Relaxed structures from a DFT study of AlMe2Cl adsorbed on bare TiN(111), ending in Ti

They can include metastable forms and reference structures, such as a clean host or a free molecule. Learned potentials proposed many of the starting structures, and made any amorphous part.

A slab (AlC2ClH6N36O12Ti48, net moment 4 μB), relaxed in r2SCAN+rVV10 with the first 48 atoms held:
106
Lattice="10.3475 0 0 -5.1737 8.9612 0 0 0 29" pbc="T T F"
O 1.725 0 5
O 6.898 0 5
O -0.862 1.494 5
O 4.311 1.494 5
O 1.725 2.987 5
O 6.898 2.987 5
O -0.862 4.481 5
O 4.311 4.481 5
O -3.449 5.974 5
O 1.725 5.974 5
O -0.862 7.468 5
O 4.311 7.468 5
Ti 3.449 0 5.95
Ti 8.623 0 5.95
Ti 0.862 1.494 5.95
Ti 6.036 1.494 5.95
Ti -1.725 2.987 5.95
Ti 3.449 2.987 5.95
Ti 0.862 4.481 5.95
Ti 6.036 4.481 5.95
Ti -1.725 5.974 5.95
Ti 3.449 5.974 5.95
Ti -4.311 7.468 5.95
Ti 0.862 7.468 5.95
N 0 0 7.17
N 5.174 0 7.17
N 2.587 1.494 7.17
N 7.761 1.494 7.17
N 0 2.987 7.17
N 5.174 2.987 7.17
N -2.587 4.481 7.17
N 2.587 4.481 7.17
N 0 5.974 7.17
N 5.174 5.974 7.17
N -2.587 7.468 7.17
N 2.587 7.468 7.17
Ti 1.725 0 8.389
Ti 6.898 0 8.389
Ti -0.862 1.494 8.389
Ti 4.311 1.494 8.389
Ti 1.725 2.987 8.389
Ti 6.898 2.987 8.389
Ti -0.862 4.481 8.389
Ti 4.311 4.481 8.389
Ti -3.449 5.974 8.389
Ti 1.725 5.974 8.389
Ti -0.862 7.468 8.389
Ti 4.311 7.468 8.389
N 3.456 0.009 9.625
N 8.628 0.003 9.635
N 0.862 1.492 9.634
N 6.044 1.496 9.629
N -1.72 2.98 9.627
N 3.448 2.99 9.627
N 0.863 4.481 9.627
N 6.034 4.486 9.623
N -1.723 5.98 9.62
N 3.444 5.979 9.625
N -4.314 7.477 9.629
N 0.869 7.474 9.627
Ti -2.58 4.47 10.841
Ti 2.587 1.496 10.877
Ti 7.779 1.486 10.892
Ti -0.002 2.983 10.871
Ti 5.172 2.984 10.857
Ti 2.588 4.484 10.872
Ti 0.005 5.985 10.861
Ti 5.161 5.984 10.86
Ti -2.592 7.482 10.85
Ti 2.59 7.474 10.87
Ti 0.004 8.959 10.87
Ti 5.171 8.958 10.884
N -3.44 5.969 12.031
N 1.731 0.011 12.108
N 6.885 0.006 12.098
N -0.855 1.507 12.121
N 4.316 1.495 12.084
N 1.737 3.007 12.085
N 6.906 2.987 12.074
N -0.861 4.474 12.074
N 4.301 4.473 12.077
N 1.732 5.971 12.083
N -0.86 7.491 12.07
N 4.31 7.48 12.118
Ti 6.032 4.515 13.148
Ti -1.725 6.002 13.139
Ti 0.872 1.511 13.204
Ti 6.041 1.534 13.214
Ti 3.46 2.996 13.215
Ti 8.598 3.026 13.228
Ti 0.841 4.475 13.206
Ti 3.449 5.99 13.217
Ti -4.271 7.441 13.219
Ti 0.896 7.455 13.211
Ti 3.435 8.948 13.249
Ti -1.688 8.957 13.21
C 2.49 7.402 14.846
Cl 0.149 0.048 15.013
Al -3.266 5.738 15.347
H 3.094 6.578 15.303
H 1.472 7.229 15.275
H 2.831 8.298 15.395
C -3.341 5.839 17.296
H -3.849 6.752 17.62
H 6.461 4.988 17.712
H -2.34 5.842 17.733

A slab (AlC2ClH6N36O12Ti48, net moment 4.5 μB), relaxed in r2SCAN+rVV10 with the first 48 atoms held:
106
Lattice="10.3475 0 0 -5.1737 8.9612 0 0 0 29" pbc="T T F"
O 1.725 0 5
O 6.898 0 5
O -0.862 1.494 5
O 4.311 1.494 5
O 1.725 2.987 5
O 6.898 2.987 5
O -0.862 4.481 5
O 4.311 4.481 5
O -3.449 5.974 5
O 1.725 5.974 5
O -0.862 7.468 5
O 4.311 7.468 5
Ti 3.449 0 5.95
Ti 8.623 0 5.95
Ti 0.862 1.494 5.95
Ti 6.036 1.494 5.95
Ti -1.725 2.987 5.95
Ti 3.449 2.987 5.95
Ti 0.862 4.481 5.95
Ti 6.036 4.481 5.95
Ti -1.725 5.974 5.95
Ti 3.449 5.974 5.95
Ti -4.311 7.468 5.95
Ti 0.862 7.468 5.95
N 0 0 7.17
N 5.174 0 7.17
N 2.587 1.494 7.17
N 7.761 1.494 7.17
N 0 2.987 7.17
N 5.174 2.987 7.17
N -2.587 4.481 7.17
N 2.587 4.481 7.17
N 0 5.974 7.17
N 5.174 5.974 7.17
N -2.587 7.468 7.17
N 2.587 7.468 7.17
Ti 1.725 0 8.389
Ti 6.898 0 8.389
Ti -0.862 1.494 8.389
Ti 4.311 1.494 8.389
Ti 1.725 2.987 8.389
Ti 6.898 2.987 8.389
Ti -0.862 4.481 8.389
Ti 4.311 4.481 8.389
Ti -3.449 5.974 8.389
Ti 1.725 5.974 8.389
Ti -0.862 7.468 8.389
Ti 4.311 7.468 8.389
N 3.443 0.005 9.63
N 8.627 0.001 9.624
N 0.865 1.499 9.63
N 6.037 1.5 9.623
N -1.717 2.995 9.629
N 3.449 2.991 9.628
N 0.864 4.484 9.629
N 6.041 4.485 9.631
N -1.724 5.978 9.633
N 3.454 5.972 9.627
N -4.308 7.466 9.633
N 0.861 7.467 9.624
Ti 5.163 0 10.845
Ti 2.591 1.5 10.878
Ti 7.766 1.504 10.853
Ti 0 2.993 10.878
Ti 5.17 2.991 10.868
Ti -2.579 4.474 10.871
Ti 2.588 4.479 10.865
Ti -0.003 5.97 10.878
Ti 5.165 5.977 10.878
Ti -2.583 7.476 10.88
Ti 2.592 7.456 10.854
Ti -5.166 8.958 10.863
N 6.9 0.004 12.04
N 1.737 -0.001 12.096
N -0.854 1.504 12.078
N 4.309 1.496 12.078
N 1.727 2.991 12.106
N 6.914 3.001 12.085
N -0.873 4.477 12.1
N 4.316 4.497 12.09
N -3.444 5.979 12.076
N 1.725 5.977 12.08
N -0.873 7.476 12.087
N 4.322 7.464 12.082
Ti 3.481 0.034 13.217
Ti 0.858 1.469 13.212
Ti 6.041 1.501 13.161
Ti -1.711 2.969 13.218
Ti 3.462 3.038 13.221
Ti 0.887 4.504 13.217
Ti 6.059 4.481 13.23
Ti -1.707 5.981 13.239
Ti 3.412 5.975 13.215
Ti 0.857 7.509 13.18
Ti 6.029 7.476 13.243
Ti 3.447 8.952 13.156
C 2.602 4.488 14.838
Cl -3.448 5.973 15.049
Al 6.983 0.122 15.347
H 3.112 3.615 15.314
H 1.593 4.487 15.316
H 3.094 5.361 15.327
C 6.962 0.065 17.299
H 7.977 0.047 17.703
H 6.451 0.939 17.711
H 1.267 8.136 17.659

A slab (AlC2ClH6N36O12Ti48, net moment 3.8 μB), relaxed in r2SCAN+rVV10 with the first 48 atoms held:
106
Lattice="10.3475 0 0 -5.1737 8.9612 0 0 0 29" pbc="T T F"
O 1.725 0 5
O 6.898 0 5
O -0.862 1.494 5
O 4.311 1.494 5
O 1.725 2.987 5
O 6.898 2.987 5
O -0.862 4.481 5
O 4.311 4.481 5
O -3.449 5.974 5
O 1.725 5.974 5
O -0.862 7.468 5
O 4.311 7.468 5
Ti 3.449 0 5.95
Ti 8.623 0 5.95
Ti 0.862 1.494 5.95
Ti 6.036 1.494 5.95
Ti -1.725 2.987 5.95
Ti 3.449 2.987 5.95
Ti 0.862 4.481 5.95
Ti 6.036 4.481 5.95
Ti -1.725 5.974 5.95
Ti 3.449 5.974 5.95
Ti -4.311 7.468 5.95
Ti 0.862 7.468 5.95
N 0 0 7.17
N 5.174 0 7.17
N 2.587 1.494 7.17
N 7.761 1.494 7.17
N 0 2.987 7.17
N 5.174 2.987 7.17
N -2.587 4.481 7.17
N 2.587 4.481 7.17
N 0 5.974 7.17
N 5.174 5.974 7.17
N -2.587 7.468 7.17
N 2.587 7.468 7.17
Ti 1.725 0 8.389
Ti 6.898 0 8.389
Ti -0.862 1.494 8.389
Ti 4.311 1.494 8.389
Ti 1.725 2.987 8.389
Ti 6.898 2.987 8.389
Ti -0.862 4.481 8.389
Ti 4.311 4.481 8.389
Ti -3.449 5.974 8.389
Ti 1.725 5.974 8.389
Ti -0.862 7.468 8.389
Ti 4.311 7.468 8.389
N 3.446 0.003 9.635
N 8.629 0 9.623
N 0.863 1.497 9.626
N 6.03 1.494 9.623
N -1.721 2.994 9.623
N 3.444 2.987 9.627
N 0.866 4.491 9.628
N 6.039 4.482 9.627
N -1.721 5.984 9.634
N 3.456 5.974 9.628
N -4.303 7.467 9.632
N 0.864 7.474 9.629
Ti 7.76 1.493 10.841
Ti 5.151 0.002 10.879
Ti 2.582 1.486 10.871
Ti 0.003 2.994 10.861
Ti 5.163 2.985 10.861
Ti -2.578 4.493 10.867
Ti 2.593 4.481 10.877
Ti 0 5.981 10.87
Ti 5.183 5.976 10.873
Ti -2.58 7.47 10.887
Ti 2.597 7.462 10.862
Ti -5.168 8.956 10.866
N 1.731 0.007 12.122
N 6.907 0.005 12.059
N 4.303 1.512 12.08
N 9.479 1.501 12.056
N 1.723 2.993 12.089
N 6.903 2.989 12.056
N -0.84 4.486 12.07
N 4.324 4.494 12.086
N -3.45 5.975 12.118
N 1.729 5.985 12.088
N -0.853 7.465 12.124
N 4.302 7.454 12.074
Ti 8.644 0.018 13.174
Ti 0.846 1.522 13.228
Ti 6.06 1.495 13.172
Ti -1.715 2.997 13.17
Ti 3.432 2.973 13.205
Ti 6.037 4.427 13.214
Ti 0.856 4.515 13.208
Ti -1.707 5.967 13.21
Ti 3.465 5.972 13.214
Ti 0.905 7.515 13.22
Ti 6.007 7.473 13.208
Ti 3.444 0.058 13.251
C 2.575 1.629 14.848
Cl -2.642 7.334 15.01
H 1.545 1.55 15.284
Al 7.763 1.506 15.329
H 2.935 2.608 15.256
H 3.149 0.898 15.44
C 7.791 1.513 17.283
H 8.326 0.643 17.67
H 6.778 1.494 17.692
H 8.288 2.411 17.66

A slab (N36O12Ti48, net moment 9.5 μB), relaxed in r2SCAN+rVV10 with the first 48 atoms held:
96
Lattice="10.3475 0 0 -5.1737 8.9612 0 0 0 25" pbc="T T F"
O 1.725 0 5
O 6.898 0 5
O -0.862 1.494 5
O 4.311 1.494 5
O 1.725 2.987 5
O 6.898 2.987 5
O -0.862 4.481 5
O 4.311 4.481 5
O -3.449 5.974 5
O 1.725 5.974 5
O -0.862 7.468 5
O 4.311 7.468 5
Ti 3.449 0 5.95
Ti 8.623 0 5.95
Ti 0.862 1.494 5.95
Ti 6.036 1.494 5.95
Ti -1.725 2.987 5.95
Ti 3.449 2.987 5.95
Ti 0.862 4.481 5.95
Ti 6.036 4.481 5.95
Ti -1.725 5.974 5.95
Ti 3.449 5.974 5.95
Ti -4.311 7.468 5.95
Ti 0.862 7.468 5.95
N 0 0 7.17
N 5.174 0 7.17
N 2.587 1.494 7.17
N 7.761 1.494 7.17
N 0 2.987 7.17
N 5.174 2.987 7.17
N -2.587 4.481 7.17
N 2.587 4.481 7.17
N 0 5.974 7.17
N 5.174 5.974 7.17
N -2.587 7.468 7.17
N 2.587 7.468 7.17
Ti 1.725 0 8.389
Ti 6.898 0 8.389
Ti -0.862 1.494 8.389
Ti 4.311 1.494 8.389
Ti 1.725 2.987 8.389
Ti 6.898 2.987 8.389
Ti -0.862 4.481 8.389
Ti 4.311 4.481 8.389
Ti -3.449 5.974 8.389
Ti 1.725 5.974 8.389
Ti -0.862 7.468 8.389
Ti 4.311 7.468 8.389
N 3.451 0.003 9.63
N 8.625 0.003 9.63
N 0.864 1.497 9.63
N 6.038 1.497 9.63
N -1.723 2.991 9.63
N 3.451 2.99 9.63
N 0.864 4.484 9.63
N 6.038 4.484 9.63
N -1.723 5.978 9.63
N 3.451 5.977 9.63
N -4.31 7.471 9.63
N 0.864 7.471 9.63
Ti 0 0.001 10.868
Ti 5.174 0.001 10.868
Ti 2.587 1.495 10.868
Ti 7.761 1.495 10.868
Ti 0.001 2.988 10.868
Ti 5.174 2.988 10.868
Ti -2.586 4.482 10.868
Ti 2.587 4.482 10.868
Ti 0 5.975 10.868
Ti 5.174 5.975 10.868
Ti -2.586 7.469 10.868
Ti 2.588 7.469 10.868
N 1.727 0.005 12.085
N 6.901 0.005 12.085
N -0.86 1.498 12.085
N 4.314 1.498 12.085
N 1.727 2.992 12.085
N 6.901 2.992 12.085
N -0.86 4.486 12.085
N 4.314 4.486 12.085
N -3.446 5.979 12.085
N 1.727 5.979 12.085
N -0.86 7.473 12.085
N 4.314 7.473 12.085
Ti 3.455 0.01 13.213
Ti 8.628 0.011 13.212
Ti 0.868 1.504 13.212
Ti 6.042 1.503 13.213
Ti -1.719 2.997 13.213
Ti 3.455 2.997 13.213
Ti 0.868 4.491 13.213
Ti 6.042 4.491 13.213
Ti -1.719 5.984 13.213
Ti 3.455 5.984 13.213
Ti -4.306 7.477 13.212
Ti 0.868 7.478 13.213

The free adsorbate (AlC2ClH6), relaxed in r2SCAN+rVV10:
10
AlC2ClH6
Al -0.208 0.362 0.418
C -1.392 -1.042 -0.198
H -2.242 -0.62 -0.742
H -1.815 -1.6 0.641
H -0.896 -1.755 -0.86
C 1.607 0.675 -0.18
H 2.024 -0.174 -0.724
H 2.273 0.907 0.654
H 1.642 1.54 -0.85
Cl -0.992 1.708 1.842

A slab (AlC2ClH6N36O12Ti48, net moment 1.9 μB), relaxed in rev-vdW-DF2 with the first 48 atoms held:
106
Lattice="10.362 0 0 -5.181 8.9737 0 0 0 29.0406" pbc="T T F"
O 1.727 0 5.007
O 6.908 0 5.007
O -0.863 1.496 5.007
O 4.317 1.496 5.007
O 1.727 2.991 5.007
O 6.908 2.991 5.007
O -0.863 4.487 5.007
O 4.317 4.487 5.007
O -3.454 5.982 5.007
O 1.727 5.982 5.007
O -0.863 7.479 5.007
O 4.317 7.479 5.007
Ti 3.454 0 5.958
Ti 8.635 0 5.958
Ti 0.863 1.496 5.958
Ti 6.045 1.496 5.958
Ti -1.727 2.991 5.958
Ti 3.454 2.991 5.958
Ti 0.863 4.487 5.958
Ti 6.045 4.487 5.958
Ti -1.727 5.982 5.958
Ti 3.454 5.982 5.958
Ti -4.317 7.479 5.958
Ti 0.863 7.479 5.958
N 0 0 7.18
N 5.181 0 7.18
N 2.591 1.496 7.18
N 7.772 1.496 7.18
N 0 2.991 7.18
N 5.181 2.991 7.18
N -2.591 4.487 7.18
N 2.591 4.487 7.18
N 0 5.982 7.18
N 5.181 5.982 7.18
N -2.591 7.479 7.18
N 2.591 7.479 7.18
Ti 1.727 0 8.401
Ti 6.908 0 8.401
Ti -0.863 1.496 8.401
Ti 4.317 1.496 8.401
Ti 1.727 2.991 8.401
Ti 6.908 2.991 8.401
Ti -0.863 4.487 8.401
Ti 4.317 4.487 8.401
Ti -3.454 5.982 8.401
Ti 1.727 5.982 8.401
Ti -0.863 7.479 8.401
Ti 4.317 7.479 8.401
N 8.63 0.003 9.64
N 0.867 1.503 9.64
N 6.041 1.496 9.64
N -1.723 2.989 9.646
N 3.463 3.006 9.641
N 0.868 4.492 9.64
N 6.054 4.488 9.645
N -1.727 5.978 9.646
N 3.461 5.989 9.639
N -4.313 7.478 9.64
N 0.851 7.48 9.642
N -1.731 8.973 9.639
Ti 5.171 0 10.885
Ti 2.603 1.514 10.861
Ti 7.758 1.494 10.884
Ti 0.01 3.003 10.886
Ti 5.193 2.995 10.887
Ti -2.58 4.469 10.896
Ti 2.597 4.497 10.887
Ti -0.007 5.974 10.886
Ti 5.194 5.985 10.884
Ti -2.595 7.468 10.884
Ti 2.571 7.477 10.86
Ti -5.178 8.972 10.861
N 1.73 0.007 12.068
N -0.858 1.493 12.071
N 4.322 1.513 12.11
N 1.745 3.008 12.112
N 6.923 2.986 12.141
N -0.861 4.474 12.14
N 4.338 4.497 12.115
N -3.455 5.993 12.136
N 1.715 5.989 12.109
N -0.876 7.468 12.116
N 4.316 7.483 12.069
N 1.709 8.971 12.113
Ti 3.428 0.015 13.212
Ti 0.881 1.488 13.2
Ti 6.04 1.496 13.218
Ti 3.473 3.012 13.204
Ti 0.876 4.495 13.222
Ti 6.058 4.502 13.222
Ti -1.735 5.985 13.221
Ti 3.466 6.021 13.212
Ti 0.846 7.477 13.201
Ti 3.465 8.964 13.197
Ti -1.69 2.94 13.252
Ti -4.347 7.546 13.316
H 2.398 1.073 14.611
H 4.858 6.494 14.617
H 3.054 7.433 14.618
H -2.865 8.008 14.613
C 1.767 0.103 14.935
C 4.205 7.499 14.937
Al -0.279 0.493 15.368
H 2.023 0.076 16.007
H 4.109 7.274 16.012
Cl -0.446 0.782 17.476

A slab (AlC2ClH6N36O12Ti48, net moment 2.3 μB), relaxed in vdW-DF2 with the first 48 atoms held:
106
Lattice="10.6041 0 0 -5.3021 9.1834 0 0 0 29.7192" pbc="T T F"
O 1.768 0 5.124
O 7.069 0 5.124
O -0.883 1.531 5.124
O 4.418 1.531 5.124
O 1.768 3.061 5.124
O 7.069 3.061 5.124
O -0.883 4.592 5.124
O 4.418 4.592 5.124
O -3.535 6.122 5.124
O 1.768 6.122 5.124
O -0.883 7.653 5.124
O 4.418 7.653 5.124
Ti 3.534 0 6.098
Ti 8.837 0 6.098
Ti 0.883 1.531 6.098
Ti 6.186 1.531 6.098
Ti -1.768 3.061 6.098
Ti 3.534 3.061 6.098
Ti 0.883 4.592 6.098
Ti 6.186 4.592 6.098
Ti -1.768 6.122 6.098
Ti 3.534 6.122 6.098
Ti -4.418 7.653 6.098
Ti 0.883 7.653 6.098
N 0 0 7.348
N 5.302 0 7.348
N 2.651 1.531 7.348
N 7.953 1.531 7.348
N 0 3.061 7.348
N 5.302 3.061 7.348
N -2.651 4.592 7.348
N 2.651 4.592 7.348
N 0 6.122 7.348
N 5.302 6.122 7.348
N -2.651 7.653 7.348
N 2.651 7.653 7.348
Ti 1.768 0 8.597
Ti 7.069 0 8.597
Ti -0.883 1.531 8.597
Ti 4.418 1.531 8.597
Ti 1.768 3.061 8.597
Ti 7.069 3.061 8.597
Ti -0.883 4.592 8.597
Ti 4.418 4.592 8.597
Ti -3.535 6.122 8.597
Ti 1.768 6.122 8.597
Ti -0.883 7.653 8.597
Ti 4.418 7.653 8.597
N 3.529 -0.001 9.863
N 8.836 0.001 9.864
N 0.887 1.533 9.865
N 6.183 1.532 9.859
N -1.764 3.058 9.865
N 3.539 3.071 9.863
N 0.886 4.596 9.859
N 6.192 4.594 9.867
N -1.768 6.121 9.867
N 3.542 6.129 9.863
N -4.415 7.652 9.869
N 0.876 7.656 9.863
Ti 5.293 0.003 11.131
Ti 2.658 1.544 11.117
Ti 7.939 1.53 11.13
Ti 0.009 3.073 11.132
Ti 5.308 3.063 11.13
Ti 2.653 4.602 11.133
Ti 7.963 4.572 11.136
Ti -0.004 6.117 11.131
Ti 5.314 6.127 11.145
Ti -2.658 7.646 11.145
Ti 2.638 7.653 11.116
Ti -5.295 9.173 11.124
N -0.878 1.527 12.344
N 1.772 0.006 12.384
N 4.421 1.545 12.389
N 1.782 3.075 12.391
N 7.083 3.057 12.412
N -0.883 4.58 12.412
N 4.436 4.602 12.393
N -3.536 6.131 12.413
N 1.757 6.13 12.387
N -0.897 7.645 12.393
N 4.416 7.655 12.385
N 1.752 9.18 12.393
Ti 3.537 0.014 13.527
Ti 8.846 0.016 13.514
Ti 0.879 1.536 13.518
Ti 6.184 1.53 13.519
Ti 3.558 3.096 13.503
Ti 0.897 4.597 13.523
Ti 6.214 4.596 13.521
Ti -1.775 6.106 13.52
Ti 3.531 6.133 13.527
Ti 0.851 7.655 13.5
Ti -1.728 3.006 13.564
Ti -4.445 7.712 13.639
H 2.442 1.03 15.082
H 4.895 6.814 15.108
H 3.184 7.583 15.083
H -3.042 8.346 15.105
C 1.778 0.167 15.423
C 4.262 7.731 15.424
Al -0.33 0.576 15.719
H 1.979 0.151 16.498
H 4.178 7.553 16.499
Cl -0.575 1 17.821

A slab (AlC2ClH6N36O12Ti48, net moment 0.2 μB), relaxed in rev-vdW-DF2 with the first 48 atoms held:
106
Lattice="10.362 0 0 -5.181 8.9737 0 0 0 29.0406" pbc="T T F"
O 1.727 0 5.007
O 6.908 0 5.007
O -0.863 1.496 5.007
O 4.317 1.496 5.007
O 1.727 2.991 5.007
O 6.908 2.991 5.007
O -0.863 4.487 5.007
O 4.317 4.487 5.007
O -3.454 5.982 5.007
O 1.727 5.982 5.007
O -0.863 7.479 5.007
O 4.317 7.479 5.007
Ti 3.454 0 5.958
Ti 8.635 0 5.958
Ti 0.863 1.496 5.958
Ti 6.045 1.496 5.958
Ti -1.727 2.991 5.958
Ti 3.454 2.991 5.958
Ti 0.863 4.487 5.958
Ti 6.045 4.487 5.958
Ti -1.727 5.982 5.958
Ti 3.454 5.982 5.958
Ti -4.317 7.479 5.958
Ti 0.863 7.479 5.958
N 0 0 7.18
N 5.181 0 7.18
N 2.591 1.496 7.18
N 7.772 1.496 7.18
N 0 2.991 7.18
N 5.181 2.991 7.18
N -2.591 4.487 7.18
N 2.591 4.487 7.18
N 0 5.982 7.18
N 5.181 5.982 7.18
N -2.591 7.479 7.18
N 2.591 7.479 7.18
Ti 1.727 0 8.401
Ti 6.908 0 8.401
Ti -0.863 1.496 8.401
Ti 4.317 1.496 8.401
Ti 1.727 2.991 8.401
Ti 6.908 2.991 8.401
Ti -0.863 4.487 8.401
Ti 4.317 4.487 8.401
Ti -3.454 5.982 8.401
Ti 1.727 5.982 8.401
Ti -0.863 7.479 8.401
Ti 4.317 7.479 8.401
N 3.449 0.006 9.639
N 8.64 0.001 9.637
N 0.864 1.501 9.64
N 6.045 1.501 9.635
N -1.72 2.997 9.639
N 3.455 2.994 9.638
N 0.865 4.491 9.64
N 6.048 4.491 9.642
N -1.728 5.987 9.644
N 3.458 5.979 9.637
N -4.315 7.477 9.644
N 0.864 7.478 9.636
Ti 2.591 1.498 10.888
Ti 7.777 1.507 10.87
Ti -0.001 3.001 10.891
Ti 5.183 2.995 10.881
Ti -2.582 4.478 10.88
Ti 2.594 4.484 10.874
Ti -0.005 5.982 10.888
Ti 5.169 5.985 10.887
Ti -2.587 7.493 10.888
Ti 2.6 7.464 10.87
Ti -5.174 8.971 10.878
Ti -0.012 8.971 10.86
N 1.739 0.001 12.126
N 6.91 0.004 12.06
N -0.852 1.504 12.108
N 4.314 1.496 12.103
N 1.726 2.992 12.12
N 6.928 3.007 12.116
N -0.879 4.484 12.127
N 4.322 4.502 12.115
N -3.45 5.986 12.09
N 1.725 5.981 12.102
N -0.879 7.49 12.119
N 4.33 7.471 12.115
Ti 3.485 0.041 13.221
Ti 0.865 1.477 13.218
Ti 6.053 1.502 13.179
Ti -1.709 2.964 13.225
Ti 3.452 3.042 13.223
Ti 0.889 4.498 13.222
Ti 6.062 4.49 13.229
Ti -1.715 5.989 13.234
Ti 3.402 5.976 13.227
Ti -4.317 7.482 13.242
Ti 0.862 7.52 13.187
Ti 3.446 8.961 13.179
C 2.596 4.476 14.845
Cl 6.905 5.96 15.05
H 3.107 3.592 15.322
H 1.574 4.463 15.319
H 3.088 5.36 15.339
Al 6.94 0.062 15.364
C 6.951 0.029 17.33
H 7.982 0.038 17.716
H 6.426 0.905 17.741
H 1.27 8.098 17.71

A slab (AlC2ClH6N36O12Ti48, net moment 1 μB), relaxed in vdW-DF2 with the first 48 atoms held:
106
Lattice="10.6041 0 0 -5.3021 9.1834 0 0 0 29.7192" pbc="T T F"
O 1.768 0 5.124
O 7.069 0 5.124
O -0.883 1.531 5.124
O 4.418 1.531 5.124
O 1.768 3.061 5.124
O 7.069 3.061 5.124
O -0.883 4.592 5.124
O 4.418 4.592 5.124
O -3.535 6.122 5.124
O 1.768 6.122 5.124
O -0.883 7.653 5.124
O 4.418 7.653 5.124
Ti 3.534 0 6.098
Ti 8.837 0 6.098
Ti 0.883 1.531 6.098
Ti 6.186 1.531 6.098
Ti -1.768 3.061 6.098
Ti 3.534 3.061 6.098
Ti 0.883 4.592 6.098
Ti 6.186 4.592 6.098
Ti -1.768 6.122 6.098
Ti 3.534 6.122 6.098
Ti -4.418 7.653 6.098
Ti 0.883 7.653 6.098
N 0 0 7.348
N 5.302 0 7.348
N 2.651 1.531 7.348
N 7.953 1.531 7.348
N 0 3.061 7.348
N 5.302 3.061 7.348
N -2.651 4.592 7.348
N 2.651 4.592 7.348
N 0 6.122 7.348
N 5.302 6.122 7.348
N -2.651 7.653 7.348
N 2.651 7.653 7.348
Ti 1.768 0 8.597
Ti 7.069 0 8.597
Ti -0.883 1.531 8.597
Ti 4.418 1.531 8.597
Ti 1.768 3.061 8.597
Ti 7.069 3.061 8.597
Ti -0.883 4.592 8.597
Ti 4.418 4.592 8.597
Ti -3.535 6.122 8.597
Ti 1.768 6.122 8.597
Ti -0.883 7.653 8.597
Ti 4.418 7.653 8.597
N 3.529 0.004 9.862
N 8.841 0 9.858
N 0.884 1.534 9.861
N 6.186 1.536 9.857
N -1.761 3.067 9.862
N 3.535 3.064 9.86
N 0.886 4.595 9.862
N 6.189 4.595 9.865
N -1.768 6.126 9.866
N 3.538 6.119 9.862
N -4.417 7.651 9.867
N 0.883 7.652 9.857
Ti 2.651 1.535 11.137
Ti 7.957 1.54 11.12
Ti 0.002 3.069 11.14
Ti 5.302 3.065 11.134
Ti -2.643 4.583 11.134
Ti 2.655 4.587 11.128
Ti -0.002 6.122 11.139
Ti 5.29 6.123 11.145
Ti 2.658 7.638 11.121
Ti -2.649 7.664 11.143
Ti -5.299 9.179 11.129
Ti -0.012 9.181 11.109
N 7.071 0.004 12.34
N 1.778 -0.001 12.402
N -0.875 1.537 12.389
N 4.415 1.53 12.381
N 1.766 3.062 12.409
N 7.089 3.075 12.397
N -0.9 4.589 12.403
N 4.423 4.605 12.405
N -3.531 6.126 12.371
N 1.765 6.118 12.39
N 4.431 7.646 12.397
N -0.902 7.663 12.4
Ti 3.565 0.049 13.522
Ti 0.885 1.502 13.52
Ti 6.194 1.539 13.493
Ti -1.741 3.029 13.524
Ti 3.539 3.103 13.535
Ti 0.892 4.601 13.532
Ti 6.207 4.586 13.54
Ti -1.746 6.127 13.548
Ti 3.479 6.123 13.531
Ti 0.876 7.7 13.497
Ti 3.525 9.166 13.496
Ti -4.421 7.665 13.556
C 2.659 4.582 15.208
Cl 7.062 6.103 15.416
Al 7.079 0.049 15.685
H 3.162 3.705 15.672
H 1.647 4.573 15.67
H 3.153 5.454 15.691
C 7.075 0.022 17.668
H 1.288 8.3 18.045
H 8.095 0.049 18.062
H 6.535 0.884 18.07
